Relaxed surfaces of LaCuOTe (P4/nmm)

Miller indices refer to the conventional cell with roughly a = 4.2 Å, c = 9.3 Å. A slab's termination, or an adsorbate's site, needn't be the most stable one. Unless it was free, the lattice is the bulk crystal's, which may come from another functional.

A (102) slab (8 Cu, 8 La, 8 O and 8 Te atoms), relaxed in r2SCAN:
32
Lattice="4.1779 0 0 0 12.5606 0 0 0 26.5577" pbc="T T F"
Te 3.133 2.86 7.848
O 3.133 11.779 7.99
La 1.044 0.149 8.636
Cu 3.133 5.294 8.644
Te 1.044 6.801 8.788
La 3.133 9.623 8.788
Cu 1.044 3.878 9.167
O 1.044 10.475 9.477
Cu 3.133 3.078 10.453
O 3.133 9.168 11.072
Te 3.133 0.334 11.343
La 3.133 6.846 11.715
Te 1.044 3.946 11.882
La 1.044 10.049 11.88
O 1.044 7.745 12.541
Cu 1.044 1.367 12.64
Cu 3.133 0.077 13.918
O 3.133 6.259 14.017
La 3.133 3.955 14.678
Te 3.133 10.058 14.676
La 1.044 7.158 14.843
Te 1.044 1.11 15.214
O 1.044 4.836 15.486
Cu 1.044 10.926 16.105
O 3.133 3.529 17.081
Cu 3.133 10.126 17.39
La 1.044 4.381 17.77
Te 3.133 7.203 17.77
La 3.133 1.294 17.922
Cu 1.044 8.709 17.914
O 1.044 2.225 18.568
Te 1.044 11.144 18.709

A (001) slab (8 Cu, 8 La, 8 O and 8 Te atoms), relaxed in r2SCAN:
32
Lattice="5.9084 0 0 0 5.9084 0 0 0 34.3962" pbc="T T F"
Cu 2.954 1.477 8.79
Cu 2.954 4.431 8.79
Te 4.827 0 9.055
Te 1.082 2.954 9.055
La 1.477 0 11.339
La 4.431 2.954 11.339
O 0 1.477 12.518
O 2.954 1.477 12.501
O 0 4.431 12.518
O 2.954 4.431 12.501
La 4.432 0 13.694
La 1.477 2.954 13.694
Te 1.478 0 15.572
Te 4.43 2.954 15.572
Cu 0 1.477 17.197
Cu 2.954 1.477 17.199
Cu 0 4.431 17.197
Cu 2.954 4.431 17.199
Te 4.432 0 18.824
Te 1.476 2.954 18.824
La 1.477 0 20.702
La 4.431 2.954 20.702
O 0 1.477 21.895
O 2.954 1.477 21.878
O 0 4.431 21.895
O 2.954 4.431 21.878
La 4.431 0 23.057
La 1.477 2.954 23.057
Te 1.872 0 25.341
Te 4.036 2.954 25.341
Cu 0 1.477 25.607
Cu 0 4.431 25.607

A (101) slab (6 Cu, 6 La, 6 O and 6 Te atoms), relaxed in r2SCAN with the first 8 atoms held:
24
Lattice="4.1779 0 0 0 10.2666 0 0 0 26.1449" pbc="T T F"
La 3.133 4.509 11.636
Cu 3.133 0.458 12.118
O 1.044 5.591 12.118
Te 1.044 1.943 12.78
Te 3.133 8.389 13.365
O 3.133 4.741 14.027
Cu 1.044 9.874 14.027
La 1.044 5.823 14.509
La 3.133 6.233 8.074
O 1.044 7.084 8.371
Te 1.044 3.606 8.768
Cu 3.133 2.198 9.111
Te 3.133 9.981 9.451
Cu 1.044 1.085 10.294
O 3.133 6.472 10.273
La 1.044 7.615 10.737
La 3.133 2.717 15.408
O 1.044 3.861 15.872
Cu 3.133 9.247 15.851
Te 1.044 0.351 16.694
Cu 1.044 8.135 17.034
Te 3.133 6.726 17.377
O 3.133 3.249 17.774
La 1.044 4.1 18.071

A (103) slab (10 Cu, 10 La, 10 O and 10 Te atoms), relaxed in r2SCAN with the first 16 atoms held:
40
Lattice="4.1779 0 0 0 15.6538 0 0 0 26.9033" pbc="T T F"
La 1.044 5.492 11.271
Te 3.133 8.29 11.524
O 1.044 3.11 11.574
Cu 3.133 10.936 11.574
O 3.133 1.437 12.826
Cu 1.044 9.264 12.826
Te 1.044 11.91 12.876
La 3.133 14.708 13.129
La 1.044 2.147 13.774
Te 3.133 4.945 14.027
Cu 3.133 7.591 14.077
O 1.044 15.418 14.077
Cu 1.044 5.919 15.329
O 3.133 13.746 15.329
Te 1.044 8.565 15.379
La 3.133 11.363 15.632
Te 1.044 3.121 7.587
O 3.133 7.947 7.867
La 3.133 5.652 8.182
Cu 1.044 0.907 8.473
La 1.044 8.691 8.705
Te 3.133 11.382 8.755
O 1.044 6.387 9.074
Cu 3.133 13.586 9.895
Cu 1.044 11.999 10.244
Te 1.044 15.002 10.32
O 3.133 4.786 10.37
La 3.133 2.436 10.605
La 1.044 14.419 16.298
O 1.044 12.069 16.533
Te 3.133 1.854 16.584
Cu 3.133 4.856 16.659
Cu 1.044 3.269 17.008
O 3.133 10.468 17.829
Te 1.044 5.473 18.149
La 3.133 8.164 18.198
Cu 3.133 0.294 18.43
La 1.044 11.203 18.722
O 1.044 8.908 19.036
Te 3.133 13.734 19.316
